Relaxed structures from a DFT study of an O vacancy in amorphous In-Ga oxide (In:Ga = 2:1)

They can include metastable forms and reference structures, such as a clean host or a free molecule. Learned potentials proposed many of the starting structures, and made any amorphous part.

A periodic cell (Ga24In48O107), relaxed in HSE06:
179
Lattice="13.109 0 0 0 13.109 0 0 0 13.109" pbc="T T T"
In 10.46 1.087 0.11
O 6.352 0.911 0.202
O 1.607 9.871 0.203
In 3.694 10.248 0.196
In 0.315 11.461 0.462
In 4.33 0.901 0.62
O 8.926 12.652 0.559
O 0.858 5.134 0.744
O 8.811 2.169 0.804
O 4.271 3.024 0.82
O 7.131 4.265 0.796
Ga 10.631 9.363 0.807
O 11.375 7.654 0.928
O 10.83 4.715 1.025
O 3.53 12.162 0.962
O 1.013 2.169 1.081
In 7.081 9.702 1.144
In 12.669 3.759 1.519
In 0.529 7.238 1.475
O 4.887 9.411 1.627
In 2.726 4.657 1.679
O 11.967 10.35 1.684
In 9.034 3.955 1.771
In 4.798 7.288 1.789
In 7.49 0.457 1.906
Ga 5.727 3.733 1.916
O 9.227 10.032 1.85
O 2.663 6.882 2.019
O 6.515 11.615 2.055
In 10.309 11.935 2.115
O 11.304 0.681 2.21
O 8.879 6.033 2.156
O 0.985 12.368 2.227
Ga 10.675 6.56 2.267
O 4.631 5.144 2.432
O 6.744 7.861 2.432
Ga 2.779 12.448 2.625
In 0.243 1.16 2.719
O 3.726 0.922 2.844
O 12.377 6.003 2.766
O 6.35 2.279 2.982
O 0.806 8.591 3.012
O 1.606 3.864 3.279
O 8.885 0.082 3.443
O 12.129 2.974 3.375
Ga 7.639 6.66 3.442
O 10.161 7.961 3.472
O 9.292 3.292 3.649
O 6.713 5.021 3.722
In 12.634 10.007 3.718
In 5.521 10.81 3.688
Ga 9.392 9.681 3.805
O 3.406 11.171 3.78
In 10.417 1.627 3.98
In 2.344 7.551 3.973
O 10.768 10.965 4.011
O 7.709 10.438 4.256
In 12.9 4.814 4.394
O 4.355 7.148 4.4
O 1.142 1.11 4.546
In 4.929 1.328 4.513
Ga 4.958 5.379 4.46
In 7.555 3.334 4.659
Ga 2.16 2.783 4.77
O 3.875 3.946 4.864
O 0.636 11.428 4.858
O 5.87 12.606 4.953
O 7.811 7.188 5.167
O 1.292 6.3 5.29
Ga 2.332 10.813 5.256
In 8.02 12.425 5.278
O 11.224 5.542 5.413
In 10.425 7.426 5.5
O 12.167 8.84 5.535
O 2.415 8.982 5.524
O 11.549 0.949 5.583
O 5.308 9.726 5.586
O 9.484 9.297 5.732
Ga 0.09 13.061 5.793
O 8.822 1.467 5.854
O 3.375 1.807 5.939
O 6.143 2.444 5.885
O 0.858 3.664 5.887
In 7.418 9.295 6.063
O 5.523 5.641 6.313
O 8.186 4.412 6.374
In 4.573 7.867 6.452
In 11.074 10.486 6.546
In 0.761 8.108 6.561
O 9.614 11.991 6.625
O 2.993 11.72 6.696
Ga 7.365 6.114 6.783
In 4.502 3.595 6.893
Ga 1.388 5.122 6.909
Ga 10.143 0.585 6.983
O 7.166 11.263 7.024
In 5.106 11.549 6.985
In 10.24 4.562 7.075
O 12.371 11.982 7.146
In 12.371 2.687 7.193
O 9.384 6.769 7.228
O 0.757 1.012 7.291
O 6.582 7.936 7.41
In 7.604 2.448 7.5
In 2.829 0.59 7.639
O 3.015 4.893 7.722
O 0.332 6.434 7.668
O 0.79 9.714 7.813
O 4.895 0.308 7.996
O 3.228 7.695 8.008
O 10.859 9.226 8.228
O 8.523 0.677 8.369
O 11.191 1.217 8.388
O 5.875 3.25 8.493
O 0.497 3.907 8.573
O 4.537 10.278 8.592
O 8.993 3.429 8.727
Ga 10.26 7.534 8.739
O 7.152 5.85 8.8
In 2.523 10.268 8.764
In 7.95 11.84 8.884
In 12.923 13.005 8.95
O 3.182 2.233 8.98
O 10.732 5.59 8.997
Ga 3.092 6.204 9.055
Ga 7.054 7.829 9.225
O 2.074 12.35 9.342
In 12.576 9.559 9.425
In 12.794 5.697 9.482
O 7.445 9.823 9.493
Ga 1.573 2.82 9.595
Ga 6.039 4.613 9.802
In 5.152 1.217 9.861
In 9.646 1.79 9.902
O 8.826 7.641 9.96
O 11.886 7.655 9.992
In 8.976 5.151 10.08
O 12.12 11.454 10.1
O 0.421 1.499 10.155
O 4.484 5.641 10.234
O 6.289 12.412 10.188
O 1.672 6.107 10.255
O 1.348 9.492 10.361
In 5.533 10.344 10.444
O 5.781 8.123 10.539
O 9.123 11.52 10.776
O 7.862 1.335 11.014
O 5.526 3.015 11.028
Ga 2.659 12.553 11.127
O 10.772 0.686 11.198
O 9.621 3.435 11.349
O 7.248 4.919 11.267
In 8.596 9.449 11.278
Ga 10.86 11.944 11.312
O 1.749 3.448 11.4
O 3.759 11.062 11.382
O 12.408 5.218 11.537
O 3.753 0.932 11.578
Ga 4.702 7.011 11.6
In 3.787 3.577 11.896
Ga 1.727 8.66 11.886
Ga 1.327 5.442 12.017
O 9.747 5.971 12.028
In 11.416 7.278 11.95
In 7.486 12.609 11.996
O 10.651 9.396 12.07
In 0.538 1.702 12.209
O 3.5 8.282 12.168
O 1.206 12.81 12.226
In 7.447 2.881 12.254
Ga 10.931 4.301 12.273
O 6.824 10.586 12.283
O 0.572 7.356 12.481
O 3.149 5.365 12.687
O 11.864 2.676 12.878
In 7.735 6.323 12.944
O 8.199 8.332 13.013
O 11.504 12.162 13.047
O 5.677 6.659 13.098

A periodic cell (Ga24In48O107), relaxed in r2SCAN:
179
Lattice="13.109 0 0 0 13.109 0 0 0 13.109" pbc="T T T"
In 10.436 1.108 0.092
O 5.655 6.717 0.06
O 6.313 0.907 0.164
O 1.583 9.8 0.242
In 3.701 10.216 0.213
In 0.282 11.41 0.43
O 8.894 12.642 0.501
In 4.284 0.904 0.61
O 1.015 5.005 0.56
O 8.756 2.161 0.81
O 4.238 3.057 0.77
O 7.128 4.296 0.815
Ga 10.551 9.199 0.869
O 3.49 12.144 0.948
O 1.054 2.136 1.021
O 10.833 4.615 0.984
O 11.37 7.536 0.987
In 7.081 9.673 1.176
In 12.712 3.778 1.424
In 0.567 7.316 1.369
O 11.906 10.301 1.646
In 2.728 4.606 1.658
O 4.866 9.422 1.728
In 9.049 3.981 1.785
In 7.471 0.464 1.884
Ga 5.718 3.732 1.907
In 4.801 7.281 1.905
O 9.178 10.037 1.855
O 2.642 6.853 1.963
O 6.483 11.635 2.029
In 10.317 11.896 2.031
O 11.268 0.665 2.157
O 0.924 12.333 2.205
O 8.98 6.04 2.299
O 4.59 5.095 2.454
O 12.639 5.881 2.529
O 6.778 7.84 2.479
Ga 10.821 6.484 2.599
Ga 2.716 12.44 2.605
In 0.212 1.156 2.655
O 3.65 0.937 2.804
O 6.298 2.249 2.951
O 0.781 8.601 2.99
O 1.593 3.786 3.238
O 12.107 2.939 3.29
O 8.863 0.053 3.424
O 10.397 8.172 3.434
Ga 7.644 6.598 3.485
O 9.236 3.226 3.643
In 5.469 10.779 3.646
O 6.655 4.994 3.749
In 12.548 9.957 3.707
Ga 9.385 9.736 3.815
O 3.359 11.195 3.784
In 10.397 1.588 3.929
In 2.271 7.508 3.936
O 10.749 11.038 4.021
O 7.67 10.419 4.242
In 12.899 4.779 4.282
O 4.313 7.116 4.306
O 1.088 1.063 4.505
In 4.88 1.285 4.481
Ga 4.868 5.315 4.484
O 10.987 5.681 4.515
In 7.5 3.276 4.647
Ga 2.119 2.715 4.735
O 3.792 3.878 4.906
O 0.585 11.395 4.865
O 5.819 12.566 4.96
O 7.782 7.151 5.217
Ga 2.286 10.796 5.244
O 1.23 6.261 5.264
In 7.982 12.394 5.258
In 10.521 7.463 5.467
O 2.419 8.957 5.493
O 11.517 0.997 5.596
O 12.207 8.836 5.597
O 5.271 9.702 5.556
O 9.468 9.29 5.729
O 0.761 3.618 5.821
Ga 0.065 13.043 5.769
O 8.754 1.437 5.851
O 3.306 1.686 5.902
O 6.056 2.41 5.871
In 7.386 9.236 6.041
O 5.368 5.669 6.315
O 8.086 4.41 6.36
In 4.485 7.885 6.401
In 0.83 8.079 6.638
In 11.063 10.466 6.575
O 9.576 11.962 6.644
Ga 7.179 6.053 6.745
O 2.955 11.657 6.726
Ga 1.251 5.085 6.879
Ga 10.085 0.565 6.981
In 4.315 3.424 6.984
O 7.143 11.198 7.011
In 5.088 11.521 6.991
In 12.301 2.661 7.081
In 10.135 4.545 7.106
O 12.312 12.011 7.14
O 9.632 6.706 7.166
O 0.728 1.005 7.263
O 6.511 7.898 7.409
In 7.529 2.397 7.468
O 0.067 6.373 7.541
O 2.901 4.913 7.636
In 2.809 0.542 7.67
O 0.719 9.741 7.818
O 3.03 7.696 7.903
O 4.895 0.289 8.049
O 10.758 9.278 8.306
O 8.474 0.616 8.362
O 11.14 1.282 8.35
O 5.84 3.203 8.479
O 0.392 3.894 8.481
O 4.517 10.19 8.576
O 8.919 3.408 8.697
O 7.137 5.806 8.735
Ga 10.282 7.506 8.749
In 2.49 10.283 8.734
O 3.129 2.356 8.772
In 7.983 11.719 8.856
In 12.879 13.021 8.929
Ga 3.064 6.193 8.971
O 10.67 5.493 9.076
Ga 7.003 7.763 9.228
O 2.06 12.36 9.333
Ga 1.531 2.846 9.484
In 12.723 5.666 9.456
In 12.522 9.56 9.461
O 7.423 9.715 9.499
Ga 6.002 4.588 9.757
In 5.411 1.128 9.927
In 9.542 1.77 9.872
O 8.805 7.549 9.937
O 11.851 7.626 9.986
O 0.419 1.511 10.101
In 8.906 5.146 10.104
O 4.454 5.613 10.088
O 1.613 6.118 10.136
O 12.09 11.478 10.102
O 6.307 12.248 10.175
O 1.313 9.547 10.367
In 5.492 10.203 10.461
O 5.738 7.994 10.57
O 9.095 11.445 10.777
O 7.629 1.317 10.895
O 5.529 3.023 11.011
Ga 2.68 12.546 11.112
O 10.642 0.655 11.163
O 1.742 3.473 11.289
O 7.163 4.954 11.259
In 8.604 9.364 11.281
Ga 10.815 11.923 11.316
O 9.511 3.363 11.376
O 3.754 11.05 11.386
O 3.763 0.951 11.526
O 12.362 5.192 11.521
Ga 4.584 6.864 11.672
In 3.761 3.542 11.814
Ga 1.372 5.453 11.898
Ga 1.733 8.673 11.854
O 9.694 5.912 12.044
In 11.39 7.208 11.985
In 7.449 12.53 11.993
O 3.508 8.321 12.132
O 10.656 9.329 12.102
In 0.559 1.679 12.156
Ga 10.882 4.249 12.242
O 1.203 12.77 12.191
In 7.407 2.868 12.26
O 6.784 10.493 12.305
O 0.588 7.325 12.389
O 3.269 5.482 12.455
O 11.874 2.631 12.787
In 7.694 6.317 12.958
O 11.497 12.19 13.026
O 8.273 8.3 13.072

A periodic cell (Ga24In48O107), relaxed in HSE06:
179
Lattice="13.109 0 0 0 13.109 0 0 0 13.109" pbc="T T T"
In 10.439 1.103 0.095
O 5.619 6.676 0.058
O 6.33 0.877 0.185
O 1.584 9.838 0.231
In 3.695 10.212 0.218
In 0.294 11.444 0.434
O 8.909 12.644 0.524
In 4.308 0.891 0.601
O 1.025 4.975 0.553
O 8.763 2.172 0.777
O 4.234 3.037 0.755
O 7.125 4.292 0.803
O 10.807 4.578 0.939
Ga 10.597 9.207 0.895
O 3.521 12.142 0.948
O 1.012 2.147 1.012
O 11.37 7.528 1.002
In 7.074 9.655 1.18
In 12.681 3.774 1.387
In 0.556 7.268 1.378
In 2.716 4.593 1.677
O 4.869 9.397 1.699
O 11.922 10.334 1.654
In 9.04 3.983 1.774
In 7.479 0.447 1.894
Ga 5.709 3.714 1.891
In 4.797 7.265 1.905
O 9.191 10.016 1.855
O 2.63 6.83 1.974
In 10.315 11.892 2.044
O 6.503 11.605 2.062
O 11.274 0.653 2.157
O 0.957 12.368 2.19
O 9.008 6.009 2.375
O 4.58 5.064 2.455
O 12.616 5.833 2.501
O 6.769 7.815 2.476
Ga 10.823 6.493 2.644
Ga 2.744 12.442 2.598
In 0.217 1.171 2.65
O 3.687 0.926 2.804
O 6.3 2.252 2.945
O 0.748 8.566 2.982
O 12.105 2.943 3.261
O 1.61 3.773 3.256
O 8.864 0.058 3.43
Ga 7.639 6.596 3.502
O 10.42 8.182 3.456
O 9.21 3.19 3.616
In 12.564 9.961 3.716
In 5.486 10.787 3.677
O 6.639 5.003 3.769
Ga 9.397 9.736 3.825
O 3.38 11.199 3.782
In 10.405 1.591 3.913
In 2.258 7.51 3.934
O 10.76 11.031 4.008
In 12.912 4.762 4.263
O 4.291 7.113 4.283
O 7.688 10.422 4.267
O 1.069 1.081 4.503
In 4.898 1.276 4.483
Ga 4.857 5.319 4.494
O 11.042 5.712 4.538
In 7.498 3.295 4.645
Ga 2.116 2.714 4.756
O 0.604 11.41 4.848
O 3.776 3.903 4.959
O 5.839 12.57 4.973
O 7.78 7.171 5.226
Ga 2.301 10.807 5.241
O 1.219 6.265 5.253
In 7.986 12.398 5.264
In 10.566 7.486 5.484
O 2.399 8.967 5.469
O 11.505 1.01 5.586
O 12.226 8.863 5.611
O 5.285 9.697 5.57
O 9.483 9.292 5.738
O 0.751 3.627 5.826
Ga 0.056 13.054 5.758
O 8.735 1.441 5.866
O 3.314 1.669 5.887
O 6.056 2.421 5.856
In 7.403 9.247 6.055
O 5.369 5.747 6.303
O 8.088 4.429 6.352
In 4.513 7.866 6.386
In 0.849 8.097 6.643
In 11.056 10.477 6.586
O 9.582 11.978 6.616
Ga 7.18 6.072 6.741
O 2.983 11.665 6.716
Ga 1.253 5.102 6.862
Ga 10.074 0.579 6.968
In 4.28 3.393 7
O 7.146 11.203 7.035
In 5.096 11.514 7.027
In 12.289 2.675 7.087
In 10.131 4.551 7.109
O 12.319 12.009 7.121
O 9.682 6.71 7.161
O 0.725 1 7.255
O 6.535 7.924 7.422
In 7.516 2.406 7.458
O 2.889 4.909 7.638
O 0.108 6.397 7.56
In 2.809 0.53 7.668
O 0.747 9.736 7.843
O 3.053 7.687 7.873
O 4.889 0.284 8.086
O 11.129 1.278 8.339
O 10.792 9.27 8.297
O 8.454 0.613 8.368
O 5.83 3.238 8.445
O 0.367 3.897 8.489
O 4.507 10.213 8.614
O 3.092 2.353 8.728
O 8.904 3.404 8.683
O 7.143 5.821 8.732
Ga 10.288 7.511 8.758
In 2.491 10.29 8.77
In 7.961 11.728 8.885
In 12.87 13.025 8.905
Ga 3.053 6.198 8.958
O 10.667 5.497 9.083
Ga 7.005 7.78 9.237
O 2.071 12.357 9.338
Ga 1.511 2.842 9.471
In 12.719 5.677 9.456
In 12.531 9.558 9.462
O 7.421 9.729 9.529
Ga 5.987 4.602 9.733
In 9.519 1.769 9.856
O 8.806 7.568 9.928
In 5.422 1.099 9.962
O 11.844 7.632 10.007
O 0.416 1.496 10.093
In 8.898 5.147 10.083
O 4.456 5.645 10.07
O 1.607 6.107 10.133
O 12.08 11.483 10.074
O 6.315 12.242 10.205
O 1.303 9.54 10.38
In 5.5 10.205 10.486
O 5.745 8.003 10.586
O 9.101 11.437 10.788
O 7.608 1.313 10.905
O 5.513 3.021 10.988
Ga 2.691 12.539 11.115
O 10.586 0.66 11.166
O 7.157 4.937 11.233
O 1.758 3.449 11.276
O 9.497 3.369 11.335
In 8.597 9.366 11.303
Ga 10.82 11.943 11.297
O 3.759 11.04 11.398
O 3.795 0.922 11.522
O 12.346 5.199 11.518
Ga 4.565 6.872 11.665
In 3.764 3.545 11.818
Ga 1.378 5.455 11.897
Ga 1.717 8.679 11.875
O 9.665 5.908 12.029
In 11.358 7.192 11.998
In 7.47 12.526 12.011
In 0.561 1.686 12.143
O 3.49 8.321 12.13
O 10.627 9.29 12.133
In 7.421 2.874 12.243
Ga 10.867 4.234 12.209
O 1.226 12.794 12.198
O 6.799 10.512 12.325
O 3.261 5.472 12.429
O 0.591 7.318 12.412
O 11.866 2.614 12.747
In 7.644 6.309 12.894
O 8.19 8.277 13.045
O 11.516 12.196 12.997

A periodic cell (Ga24In48O107), relaxed in r2SCAN:
179
Lattice="13.109 0 0 0 13.109 0 0 0 13.109" pbc="T T T"
O 6.324 0.894 0.127
In 10.437 1.171 0.103
In 7.772 6.293 0.068
O 5.712 6.748 0.1
O 8.366 8.316 0.05
O 1.593 9.806 0.214
In 3.688 10.224 0.221
In 0.297 11.398 0.415
O 8.919 12.681 0.496
In 4.3 0.86 0.606
O 0.984 5.005 0.58
O 4.216 3.009 0.743
O 8.766 2.182 0.836
O 7.139 4.237 0.846
Ga 10.445 9.104 0.901
O 0.959 2.066 1.047
O 11.38 7.468 0.98
O 3.429 12.146 0.961
O 10.762 4.588 1.169
In 7.065 9.695 1.18
In 0.529 7.211 1.405
In 12.741 3.783 1.557
O 11.878 10.245 1.584
In 2.733 4.58 1.655
O 4.851 9.438 1.729
O 9.138 10.142 1.812
In 7.466 0.473 1.869
Ga 5.689 3.678 1.852
In 4.771 7.287 1.919
In 10.393 11.896 1.942
O 2.628 6.812 1.97
O 6.444 11.668 2.012
In 9.015 3.836 2.11
O 8.81 6.033 2.127
O 11.206 0.704 2.207
O 0.877 12.285 2.235
O 4.611 5.063 2.439
Ga 10.741 6.366 2.45
O 6.732 7.908 2.528
Ga 2.676 12.457 2.634
In 0.149 1.112 2.702
O 12.637 5.8 2.654
O 3.671 0.915 2.816
O 6.283 2.221 2.896
O 0.76 8.558 2.983
O 1.59 3.662 3.155
O 10.243 8.201 3.27
O 11.994 2.937 3.386
O 8.781 0.177 3.494
Ga 7.618 6.631 3.462
In 12.52 9.934 3.645
In 5.426 10.781 3.618
Ga 9.347 9.798 3.742
O 6.655 5.049 3.815
O 3.325 11.166 3.775
In 2.203 7.412 3.947
In 10.331 1.668 4.009
O 10.743 11.067 3.953
O 7.618 10.424 4.197
O 10.624 5.701 4.267
O 4.266 7.102 4.276
O 1.128 0.995 4.496
In 4.95 1.309 4.46
In 7.707 3.322 4.529
In 12.563 4.731 4.509
Ga 4.876 5.314 4.467
Ga 2.164 2.692 4.673
O 3.802 3.89 4.907
O 0.576 11.296 4.89
O 5.812 12.551 4.977
O 7.842 7.177 5.205
Ga 2.297 10.724 5.249
In 7.962 12.338 5.217
O 1.077 6.239 5.267
In 10.316 7.474 5.304
O 12.086 8.802 5.527
O 2.386 8.877 5.514
O 5.253 9.692 5.55
O 11.604 0.941 5.561
O 9.43 9.364 5.674
Ga 0.081 12.935 5.746
O 8.995 1.727 5.848
O 6.202 2.452 5.756
O 0.921 3.576 5.817
O 3.376 1.672 5.886
In 7.359 9.242 6.012
O 11.436 3.955 6.202
O 8.04 4.49 6.327
O 5.311 5.752 6.309
In 4.438 7.884 6.393
In 11.021 10.474 6.549
O 9.589 12.054 6.532
In 0.679 8.074 6.573
Ga 7.099 6.098 6.735
O 2.983 11.6 6.715
Ga 10.163 0.623 6.947
Ga 1.27 5.078 6.87
In 4.293 3.432 6.973
O 7.179 11.192 7.011
In 5.117 11.515 6.979
In 12.583 2.489 7.053
O 0.828 0.845 7.242
O 9.7 6.848 7.171
O 12.278 11.987 7.172
In 9.915 4.725 7.256
In 7.535 2.438 7.42
O 6.529 7.917 7.408
O 2.924 4.97 7.641
O 0.141 6.372 7.612
In 2.889 0.501 7.66
O 0.72 9.717 7.789
O 4.965 0.299 8.043
O 3.112 7.774 8.017
O 8.519 0.653 8.303
O 11.208 1.37 8.307
O 10.746 9.383 8.345
O 5.847 3.264 8.419
O 0.405 3.856 8.486
O 4.572 10.229 8.591
O 3.128 2.352 8.74
O 8.905 3.449 8.697
O 7.163 5.835 8.737
In 2.539 10.156 8.697
Ga 10.307 7.602 8.763
In 8.01 11.746 8.857
In 12.969 12.958 8.946
Ga 3.075 6.223 9.006
O 10.66 5.507 9.101
Ga 7.031 7.787 9.234
O 2.096 12.299 9.316
Ga 1.559 2.839 9.514
In 12.725 5.631 9.472
In 12.556 9.586 9.455
O 7.471 9.73 9.511
Ga 6.029 4.606 9.758
In 5.442 1.116 9.946
In 9.581 1.815 9.851
O 11.874 7.642 9.949
O 8.84 7.561 9.961
O 0.45 1.484 10.1
O 4.474 5.625 10.122
In 8.924 5.218 10.212
O 1.62 6.076 10.163
O 12.151 11.484 10.169
O 6.353 12.259 10.18
O 1.353 9.488 10.345
In 5.529 10.214 10.474
O 5.777 8.014 10.585
O 9.137 11.477 10.78
O 7.683 1.345 10.886
O 5.553 3.023 10.973
Ga 2.693 12.525 11.096
O 10.689 0.712 11.161
O 1.75 3.449 11.316
O 7.165 4.973 11.291
In 8.63 9.374 11.316
Ga 10.842 11.98 11.326
O 9.541 3.401 11.39
O 3.799 11.053 11.407
O 3.791 0.927 11.498
O 12.341 5.206 11.545
Ga 4.651 6.868 11.697
In 3.787 3.534 11.802
Ga 1.384 5.441 11.925
Ga 1.756 8.646 11.863
In 11.44 7.238 11.961
In 7.492 12.55 11.991
O 9.731 5.937 12.128
O 10.67 9.306 12.122
In 0.513 1.672 12.168
O 3.53 8.296 12.155
O 1.214 12.767 12.175
In 7.454 2.901 12.264
O 6.845 10.489 12.299
Ga 10.858 4.296 12.367
O 0.599 7.317 12.411
O 3.284 5.451 12.497
O 11.864 2.704 12.85
O 11.53 12.259 13.042

A periodic cell (Ga24In48O107), relaxed in HSE06:
179
Lattice="13.109 0 0 0 13.109 0 0 0 13.109" pbc="T T T"
O 8.24 8.293 0.002
O 6.334 0.855 0.144
In 10.435 1.176 0.112
In 7.737 6.281 0.062
O 5.673 6.699 0.105
O 1.597 9.839 0.197
In 3.685 10.221 0.221
In 0.328 11.436 0.416
O 8.932 12.69 0.531
In 4.318 0.844 0.598
O 0.985 4.97 0.577
O 4.21 2.986 0.719
O 8.765 2.193 0.802
O 7.124 4.225 0.83
Ga 10.525 9.107 0.938
O 11.386 7.443 0.989
O 3.448 12.142 0.96
O 0.897 2.067 1.05
O 10.739 4.569 1.154
In 7.056 9.68 1.175
In 0.522 7.164 1.418
In 12.708 3.774 1.54
O 11.926 10.256 1.584
In 2.723 4.564 1.668
O 4.846 9.42 1.708
Ga 5.674 3.656 1.836
O 9.162 10.113 1.779
In 7.466 0.466 1.887
In 4.756 7.271 1.919
In 10.428 11.876 1.901
O 2.611 6.785 1.983
O 6.469 11.638 2.044
In 8.988 3.83 2.091
O 8.8 6.031 2.129
O 11.197 0.69 2.221
O 0.902 12.318 2.223
O 4.599 5.029 2.445
Ga 10.725 6.35 2.453
O 6.709 7.893 2.524
O 12.626 5.751 2.64
Ga 2.699 12.456 2.632
In 0.145 1.121 2.718
O 3.71 0.892 2.821
O 6.271 2.212 2.874
O 0.729 8.52 2.987
O 1.631 3.624 3.163
O 10.26 8.21 3.263
O 11.983 2.936 3.382
Ga 7.606 6.631 3.463
O 8.718 0.257 3.557
In 5.424 10.769 3.624
Ga 9.356 9.801 3.722
In 12.529 9.932 3.656
O 6.646 5.061 3.835
O 3.33 11.149 3.765
O 10.744 11.07 3.897
In 10.334 1.659 4.024
In 2.183 7.397 3.952
O 7.627 10.408 4.195
O 10.639 5.725 4.271
O 4.234 7.096 4.254
O 1.127 0.995 4.499
In 4.981 1.295 4.461
In 7.726 3.345 4.527
In 12.551 4.722 4.509
Ga 4.873 5.321 4.482
Ga 2.174 2.682 4.69
O 0.588 11.298 4.877
O 3.819 3.903 4.971
O 5.808 12.524 4.99
O 7.867 7.199 5.194
Ga 2.306 10.719 5.246
In 7.945 12.301 5.205
O 1.042 6.239 5.266
In 10.312 7.492 5.296
O 12.078 8.827 5.527
O 2.367 8.869 5.508
O 11.627 0.954 5.562
O 5.268 9.68 5.557
O 6.276 2.398 5.72
O 9.441 9.386 5.664
Ga 0.083 12.935 5.743
O 0.931 3.573 5.824
O 3.399 1.654 5.876
O 9.099 1.869 5.889
In 7.375 9.246 6.011
O 11.489 4.015 6.248
O 8.042 4.527 6.326
O 5.322 5.848 6.293
In 4.448 7.884 6.384
O 9.6 12.1 6.465
In 0.655 8.086 6.56
In 11.002 10.491 6.563
Ga 7.108 6.128 6.737
O 3.007 11.599 6.7
Ga 10.154 0.658 6.939
Ga 1.257 5.083 6.87
In 4.23 3.407 7.012
O 7.191 11.194 7.028
In 5.126 11.511 6.997
In 12.584 2.49 7.051
O 0.829 0.838 7.242
O 9.748 6.852 7.162
O 12.288 11.974 7.162
In 9.915 4.729 7.25
In 7.54 2.471 7.406
O 6.579 7.942 7.419
O 2.912 4.989 7.643
O 0.191 6.403 7.643
In 2.887 0.48 7.654
O 0.743 9.698 7.803
O 3.163 7.792 8.033
O 4.948 0.287 8.081
O 8.513 0.653 8.296
O 11.212 1.367 8.305
O 10.771 9.383 8.337
O 5.839 3.319 8.36
O 0.389 3.86 8.492
O 4.569 10.263 8.619
O 3.086 2.348 8.695
O 8.904 3.453 8.687
O 7.165 5.853 8.744
In 2.549 10.128 8.716
Ga 10.311 7.609 8.764
In 7.985 11.761 8.886
In 12.973 12.954 8.932
Ga 3.064 6.237 9.007
O 10.652 5.514 9.102
Ga 7.038 7.805 9.244
O 2.094 12.284 9.314
In 12.567 9.584 9.449
Ga 1.538 2.834 9.51
In 12.717 5.64 9.474
O 7.472 9.749 9.542
Ga 6.018 4.619 9.734
In 9.568 1.819 9.84
In 5.44 1.08 9.981
O 8.844 7.58 9.953
O 11.865 7.652 9.964
O 0.443 1.472 10.1
O 4.473 5.646 10.122
In 8.917 5.233 10.204
O 1.611 6.062 10.169
O 12.143 11.486 10.151
O 6.365 12.26 10.205
O 1.348 9.47 10.35
In 5.535 10.221 10.491
O 5.778 8.03 10.592
O 9.141 11.472 10.797
O 7.673 1.342 10.895
O 5.528 3.015 10.929
Ga 2.697 12.511 11.089
O 10.642 0.718 11.172
O 1.768 3.424 11.308
O 7.161 4.948 11.27
In 8.615 9.373 11.341
Ga 10.845 11.999 11.311
O 9.534 3.412 11.359
O 3.798 11.038 11.412
O 3.816 0.887 11.491
O 12.321 5.215 11.544
Ga 4.646 6.881 11.693
In 3.796 3.551 11.801
Ga 1.39 5.445 11.933
Ga 1.743 8.645 11.879
In 11.415 7.221 11.965
In 7.509 12.551 12.013
O 9.707 5.933 12.125
In 0.515 1.687 12.163
In 7.469 2.915 12.239
O 3.515 8.291 12.158
O 10.636 9.257 12.163
O 1.23 12.794 12.175
O 6.844 10.522 12.314
Ga 10.84 4.293 12.352
O 0.601 7.309 12.437
O 3.271 5.44 12.49
O 11.848 2.698 12.822
O 11.544 12.254 13.027
